Relaxed structures from a DFT study of PtF5 adsorbed on Pt(111)

They can include metastable forms and reference structures, such as a clean host or a free molecule. Learned potentials proposed many of the starting structures, and made any amorphous part.

A slab (F5Pt77), relaxed in rev-vdW-DF2 with the first 38 atoms held:
82
Lattice="12.1874 0 0 -6.0937 10.5546 0 0 0 25" pbc="T T F"
Pt 0 0 6
Pt 4.811 0.555 6
Pt 9.622 1.111 6
Pt 2.245 1.667 6
Pt 7.056 2.222 6
Pt -0.321 2.777 6
Pt 4.49 3.333 6
Pt 9.301 3.889 6
Pt 1.924 4.444 6
Pt 6.735 5 6
Pt -0.641 5.555 6
Pt 4.169 6.111 6
Pt -3.207 6.666 6
Pt 1.604 7.222 6
Pt 6.414 7.777 6
Pt -0.962 8.333 6
Pt 3.849 8.888 6
Pt -3.528 9.444 6
Pt 1.283 9.999 6
Pt 3.207 0.37 8.283
Pt 8.018 0.926 8.283
Pt 0.641 1.481 8.283
Pt 5.452 2.037 8.283
Pt 10.263 2.592 8.283
Pt 2.886 3.148 8.283
Pt 7.697 3.703 8.283
Pt 0.321 4.259 8.283
Pt 5.132 4.814 8.283
Pt -2.245 5.37 8.283
Pt 2.566 5.925 8.283
Pt 7.377 6.481 8.283
Pt 0 7.036 8.283
Pt 4.811 7.592 8.283
Pt -2.566 8.147 8.283
Pt 2.245 8.703 8.283
Pt -5.132 9.258 8.283
Pt -0.321 9.814 8.283
Pt 4.49 10.369 8.283
Pt 1.619 0.19 10.535
Pt 6.431 0.725 10.533
Pt 11.242 1.297 10.543
Pt 3.865 1.849 10.544
Pt 8.677 2.403 10.546
Pt 1.298 2.966 10.538
Pt 6.108 3.507 10.531
Pt 3.55 4.626 10.55
Pt 8.37 5.184 10.534
Pt 0.979 5.735 10.534
Pt 5.786 6.298 10.533
Pt 3.227 7.4 10.545
Pt -4.152 7.962 10.546
Pt 0.66 8.504 10.538
Pt 5.467 9.079 10.534
Pt -1.905 9.623 10.541
Pt 2.903 10.177 10.535
Pt -1.281 4.068 10.58
Pt -1.602 6.848 10.579
Pt 0.048 0.007 12.84
Pt 4.851 0.562 12.837
Pt 9.673 1.087 12.826
Pt 2.291 1.678 12.84
Pt 7.081 2.192 12.808
Pt -0.244 2.765 12.847
Pt 4.535 3.336 12.844
Pt 1.98 4.448 12.842
Pt 6.784 5 12.757
Pt -0.549 5.565 12.843
Pt 4.215 6.119 12.848
Pt 1.656 7.226 12.844
Pt 6.432 7.807 12.808
Pt -0.891 8.359 12.844
Pt 3.889 8.89 12.839
Pt -3.482 9.479 12.824
Pt 1.335 9.994 12.837
Pt 9.398 3.864 12.857
Pt -3.123 6.708 12.857
F 8.881 3.854 14.992
F -3.645 6.601 14.993
Pt 7.282 5.051 15.247
F 6.112 3.516 15.412
F 5.772 6.251 15.421
F 7.689 5.094 17.164

A slab (F5Pt77), relaxed in rev-vdW-DF2 with the first 38 atoms held:
82
Lattice="12.1874 0 0 -6.0937 10.5546 0 0 0 25" pbc="T T F"
Pt 0 0 6
Pt 4.811 0.555 6
Pt 9.622 1.111 6
Pt 2.245 1.667 6
Pt 7.056 2.222 6
Pt -0.321 2.777 6
Pt 4.49 3.333 6
Pt 9.301 3.889 6
Pt 1.924 4.444 6
Pt 6.735 5 6
Pt -0.641 5.555 6
Pt 4.169 6.111 6
Pt -3.207 6.666 6
Pt 1.604 7.222 6
Pt 6.414 7.777 6
Pt -0.962 8.333 6
Pt 3.849 8.888 6
Pt -3.528 9.444 6
Pt 1.283 9.999 6
Pt 3.207 0.37 8.283
Pt 8.018 0.926 8.283
Pt 0.641 1.481 8.283
Pt 5.452 2.037 8.283
Pt 10.263 2.592 8.283
Pt 2.886 3.148 8.283
Pt 7.697 3.703 8.283
Pt 0.321 4.259 8.283
Pt 5.132 4.814 8.283
Pt -2.245 5.37 8.283
Pt 2.566 5.925 8.283
Pt 7.377 6.481 8.283
Pt 0 7.036 8.283
Pt 4.811 7.592 8.283
Pt -2.566 8.147 8.283
Pt 2.245 8.703 8.283
Pt -5.132 9.258 8.283
Pt -0.321 9.814 8.283
Pt 4.49 10.369 8.283
Pt 1.593 0.197 10.542
Pt 6.411 0.752 10.545
Pt 11.213 1.303 10.539
Pt 3.836 1.854 10.533
Pt 8.65 2.42 10.55
Pt 1.271 2.971 10.536
Pt 6.086 3.522 10.531
Pt -1.289 4.084 10.543
Pt 3.522 4.638 10.545
Pt 8.343 5.197 10.531
Pt 0.959 5.754 10.54
Pt 5.761 6.317 10.536
Pt -1.599 6.867 10.532
Pt -4.174 7.974 10.547
Pt 0.646 8.532 10.537
Pt -1.925 9.638 10.534
Pt 2.882 10.193 10.535
Pt 3.214 7.402 10.581
Pt 5.458 9.074 10.58
Pt -0.015 0.077 12.848
Pt 4.802 0.588 12.836
Pt 9.605 1.159 12.842
Pt 2.228 1.709 12.84
Pt 7.04 2.257 12.845
Pt -0.338 2.818 12.839
Pt 4.47 3.335 12.806
Pt 9.293 3.926 12.842
Pt 1.885 4.472 12.824
Pt 6.721 5.038 12.757
Pt -0.652 5.592 12.837
Pt -3.184 6.7 12.807
Pt 1.558 7.275 12.847
Pt -0.972 8.379 12.836
Pt 3.807 8.967 12.846
Pt -3.521 9.501 12.823
Pt 1.267 10.043 12.844
Pt 4.102 6.168 12.858
Pt 6.395 7.877 12.856
F 4.457 5.764 14.992
F 6.666 7.432 14.99
Pt 6.43 5.449 15.246
F 6.145 3.542 15.418
F 8.344 5.208 15.412
F 6.186 5.775 17.164

A slab (F5Pt77), relaxed in rev-vdW-DF2 with the first 38 atoms held:
82
Lattice="12.1874 0 0 -6.0937 10.5546 0 0 0 25" pbc="T T F"
Pt 0 0 6
Pt 4.811 0.555 6
Pt 9.622 1.111 6
Pt 2.245 1.667 6
Pt 7.056 2.222 6
Pt -0.321 2.777 6
Pt 4.49 3.333 6
Pt 9.301 3.889 6
Pt 1.924 4.444 6
Pt 6.735 5 6
Pt -0.641 5.555 6
Pt 4.169 6.111 6
Pt -3.207 6.666 6
Pt 1.604 7.222 6
Pt 6.414 7.777 6
Pt -0.962 8.333 6
Pt 3.849 8.888 6
Pt -3.528 9.444 6
Pt 1.283 9.999 6
Pt 3.207 0.37 8.283
Pt 8.018 0.926 8.283
Pt 0.641 1.481 8.283
Pt 5.452 2.037 8.283
Pt 10.263 2.592 8.283
Pt 2.886 3.148 8.283
Pt 7.697 3.703 8.283
Pt 0.321 4.259 8.283
Pt 5.132 4.814 8.283
Pt -2.245 5.37 8.283
Pt 2.566 5.925 8.283
Pt 7.377 6.481 8.283
Pt 0 7.036 8.283
Pt 4.811 7.592 8.283
Pt -2.566 8.147 8.283
Pt 2.245 8.703 8.283
Pt -5.132 9.258 8.283
Pt -0.321 9.814 8.283
Pt 4.49 10.369 8.283
Pt 6.409 0.751 10.547
Pt 11.229 1.309 10.537
Pt 8.657 2.416 10.534
Pt 1.277 2.971 10.535
Pt 6.081 3.529 10.542
Pt -1.288 4.084 10.545
Pt 3.514 4.636 10.538
Pt 8.325 5.186 10.533
Pt 0.952 5.753 10.549
Pt 5.76 6.303 10.537
Pt -1.612 6.854 10.532
Pt 3.199 7.416 10.543
Pt -4.177 7.97 10.545
Pt 0.644 8.529 10.532
Pt 5.447 9.086 10.54
Pt -1.937 9.649 10.536
Pt 2.89 10.199 10.532
Pt 1.608 0.18 10.581
Pt 3.853 1.851 10.579
Pt 12.138 0.05 12.847
Pt 9.609 1.155 12.836
Pt 2.199 1.743 12.845
Pt 7.061 2.278 12.822
Pt -0.34 2.818 12.844
Pt 4.471 3.409 12.847
Pt 9.289 3.919 12.836
Pt 1.904 4.489 12.842
Pt 6.714 5.04 12.84
Pt -0.661 5.588 12.845
Pt 4.149 6.149 12.84
Pt -3.231 6.666 12.806
Pt 1.592 7.256 12.842
Pt 6.373 7.802 12.824
Pt -0.979 8.369 12.759
Pt 3.835 8.921 12.838
Pt 1.303 10.03 12.809
Pt 4.788 0.655 12.854
Pt -3.598 9.498 12.858
F 5.054 0.219 14.986
F -3.245 9.1 14.992
Pt -1.271 8.791 15.248
F -1.55 6.883 15.429
F 0.644 8.556 15.415
F -1.518 9.128 17.163

A slab (F5Pt77), relaxed in rev-vdW-DF2 with the first 38 atoms held:
82
Lattice="12.1874 0 0 -6.0937 10.5546 0 0 0 25" pbc="T T F"
Pt 0 0 6
Pt 4.811 0.555 6
Pt 9.622 1.111 6
Pt 2.245 1.667 6
Pt 7.056 2.222 6
Pt -0.321 2.777 6
Pt 4.49 3.333 6
Pt 9.301 3.889 6
Pt 1.924 4.444 6
Pt 6.735 5 6
Pt -0.641 5.555 6
Pt 4.169 6.111 6
Pt -3.207 6.666 6
Pt 1.604 7.222 6
Pt 6.414 7.777 6
Pt -0.962 8.333 6
Pt 3.849 8.888 6
Pt -3.528 9.444 6
Pt 1.283 9.999 6
Pt 3.207 0.37 8.283
Pt 8.018 0.926 8.283
Pt 0.641 1.481 8.283
Pt 5.452 2.037 8.283
Pt 10.263 2.592 8.283
Pt 2.886 3.148 8.283
Pt 7.697 3.703 8.283
Pt 0.321 4.259 8.283
Pt 5.132 4.814 8.283
Pt -2.245 5.37 8.283
Pt 2.566 5.925 8.283
Pt 7.377 6.481 8.283
Pt 0 7.036 8.283
Pt 4.811 7.592 8.283
Pt -2.566 8.147 8.283
Pt 2.245 8.703 8.283
Pt -5.132 9.258 8.283
Pt -0.321 9.814 8.283
Pt 4.49 10.369 8.283
Pt 1.621 0.179 10.534
Pt 6.427 0.743 10.533
Pt 3.868 1.845 10.544
Pt 8.677 2.407 10.546
Pt 1.301 2.949 10.537
Pt 6.108 3.524 10.534
Pt -1.264 4.068 10.541
Pt 3.544 4.622 10.535
Pt 8.354 5.189 10.535
Pt 0.979 5.724 10.532
Pt 5.79 6.296 10.542
Pt -1.587 6.848 10.544
Pt 3.224 7.402 10.546
Pt -4.155 7.965 10.538
Pt 0.655 8.506 10.531
Pt -1.903 9.625 10.549
Pt 2.917 10.183 10.535
Pt 11.227 1.292 10.579
Pt 5.454 9.067 10.581
Pt 0.093 0.009 12.842
Pt 4.854 0.563 12.846
Pt 2.297 1.67 12.843
Pt 7.073 2.251 12.809
Pt -0.25 2.803 12.843
Pt 4.53 3.335 12.838
Pt 9.346 3.924 12.824
Pt 1.977 4.438 12.836
Pt 6.783 5.006 12.84
Pt -0.601 5.561 12.837
Pt 4.22 6.085 12.826
Pt -3.162 6.677 12.839
Pt 1.629 7.19 12.806
Pt 6.491 7.764 12.847
Pt -0.917 8.334 12.844
Pt -3.473 9.447 12.841
Pt 1.332 10 12.756
Pt 9.707 1.152 12.856
Pt 3.944 8.862 12.859
F 9.199 1.042 14.991
F 3.415 8.847 14.996
Pt 1.829 10.061 15.246
F 6.428 0.727 15.413
F 0.641 8.54 15.416
F 2.234 10.109 17.164
